Relaxed structures: Fm-3m LaBi(100) on Fm-3m KBr(100)

5 cells of LaBi(100) on 5 of KBr(100), with [03-1] along [01-3]; the film is strained by −1.3% and −1.3% in the plane and +0.4% along its normal. The learned potential PET-MAD placed the film on the substrate, for up to three pairs of terminations. DFT then relaxed up to 6 Å on each side of the interface, with the rest of the substrate held and the rest of the film rigid, and the same atoms of each slab alone.

The interface (20 Bi, 30 Br, 30 K and 20 La atoms), relaxed in r2SCAN+rVV10:
100
Lattice="4.6282 9.2563 0 -9.2563 4.6282 0 0 0 43.2" pbc="T T F"
K -2.313 2.314 6.592
Br -4.628 4.626 6.575
Br 0 4.626 6.575
K -6.941 6.942 6.592
K -2.313 6.942 6.592
K 2.315 6.942 6.592
Br -4.628 9.254 6.575
Br 0 9.254 6.575
Br 4.628 9.254 6.575
K -2.313 11.57 6.592
K -9.245 4.636 9.845
K -4.617 4.636 9.845
K 0.012 4.636 9.845
K -4.617 9.264 9.845
K 0.012 9.264 9.845
Br -2.319 2.313 9.856
Br -6.947 6.941 9.856
Br -2.319 6.941 9.856
Br 2.31 6.941 9.856
Br -2.319 11.569 9.856
Br 0 0 13.126
K -2.314 2.314 13.126
Br -4.628 4.628 13.126
Br 0 4.628 13.126
K -6.942 6.942 13.126
K -2.314 6.942 13.126
K 2.314 6.942 13.126
Br -4.628 9.256 13.126
Br 0 9.256 13.126
K -2.314 11.57 13.126
K 0 0 16.399
Br -2.314 2.314 16.399
K -4.628 4.628 16.399
K 0 4.628 16.399
Br -6.942 6.942 16.399
Br -2.314 6.942 16.399
Br 2.314 6.942 16.399
K -4.628 9.256 16.399
K 0 9.256 16.399
Br -2.314 11.57 16.399
Br -0.032 4.602 19.644
K 2.301 6.921 19.589
K -6.93 6.96 19.65
Br -4.598 9.248 19.643
K -2.28 2.288 19.735
Br -9.237 4.622 19.67
Br -4.626 4.572 19.74
K -2.302 6.936 19.683
Br -0.005 9.304 19.705
K -2.345 11.558 19.722
Br 2.3 6.883 22.691
Br -6.954 7.014 22.842
K -0.028 4.657 22.94
Br -2.278 6.938 22.921
K -4.634 9.187 22.933
K -4.602 13.832 22.936
K -4.695 4.602 22.974
K 0.062 9.268 22.972
Br -2.176 2.2 23.291
Br -2.455 11.534 23.286
Bi 2.707 7.518 26.54
La -1.493 1.516 26.583
Bi -0.988 4.743 26.611
Bi -7.476 5.633 26.56
Bi -3.792 8.425 26.597
Bi -0.068 11.203 26.607
La -3.278 11.663 26.568
La -7.011 8.88 26.739
La -0.544 7.946 26.797
La -4.234 5.204 26.871
Bi -1.467 1.485 29.943
La -7.505 5.638 29.929
La 2.726 7.511 29.921
La -0.075 11.197 29.945
Bi -3.307 11.668 29.943
La -0.99 4.705 29.955
Bi -4.241 5.193 30.034
Bi -0.532 7.956 30.005
La -3.775 8.453 29.951
Bi -7.013 8.888 29.982
La -1.461 1.483 33.306
Bi -0.999 4.722 33.26
La -4.237 5.186 33.306
Bi -7.478 5.647 33.26
Bi 2.704 7.499 33.26
La -0.535 7.963 33.306
Bi -3.776 8.424 33.26
La -7.014 8.888 33.306
Bi -0.073 11.201 33.26
La -3.312 11.665 33.306
La -0.997 4.727 36.475
La -7.477 5.652 36.475
La 2.705 7.504 36.475
La -3.774 8.429 36.475
La -0.072 11.206 36.475
Bi -1.458 1.486 36.608
Bi -4.235 5.189 36.608
Bi -0.533 7.966 36.608
Bi -7.012 8.891 36.608
Bi -3.31 11.668 36.608

The strained slab of Fm-3m LaBi(100) alone (20 Bi and 20 La atoms), relaxed in r2SCAN+rVV10:
40
Lattice="4.6282 9.2563 0 -9.2563 4.6282 0 0 0 23.04" pbc="T T F"
Bi -0.998 4.704 6.488
Bi -7.477 5.63 6.488
Bi 2.705 7.481 6.487
Bi -3.775 8.407 6.488
Bi -0.072 11.184 6.488
La -1.461 1.464 6.648
La -4.237 5.167 6.647
La -0.535 7.944 6.648
La -7.014 8.869 6.648
La -3.312 11.646 6.648
Bi -1.461 1.464 9.894
La -0.998 4.704 9.858
Bi -4.238 5.167 9.894
La -7.478 5.629 9.858
La 2.704 7.48 9.858
Bi -0.536 7.943 9.895
La -3.775 8.407 9.858
Bi -7.015 8.869 9.895
La -0.073 11.182 9.858
Bi -3.312 11.646 9.895
La -1.461 1.463 13.214
Bi -0.999 4.702 13.168
La -4.237 5.166 13.214
Bi -7.478 5.628 13.168
Bi 2.704 7.479 13.168
La -0.535 7.943 13.214
Bi -3.776 8.405 13.168
La -7.014 8.868 13.214
Bi -0.073 11.181 13.168
La -3.312 11.645 13.214
La -0.997 4.707 16.383
La -7.477 5.633 16.383
La 2.705 7.484 16.383
La -3.774 8.409 16.383
La -0.072 11.186 16.383
Bi -1.458 1.466 16.516
Bi -4.235 5.169 16.516
Bi -0.533 7.946 16.516
Bi -7.012 8.871 16.516
Bi -3.31 11.648 16.516
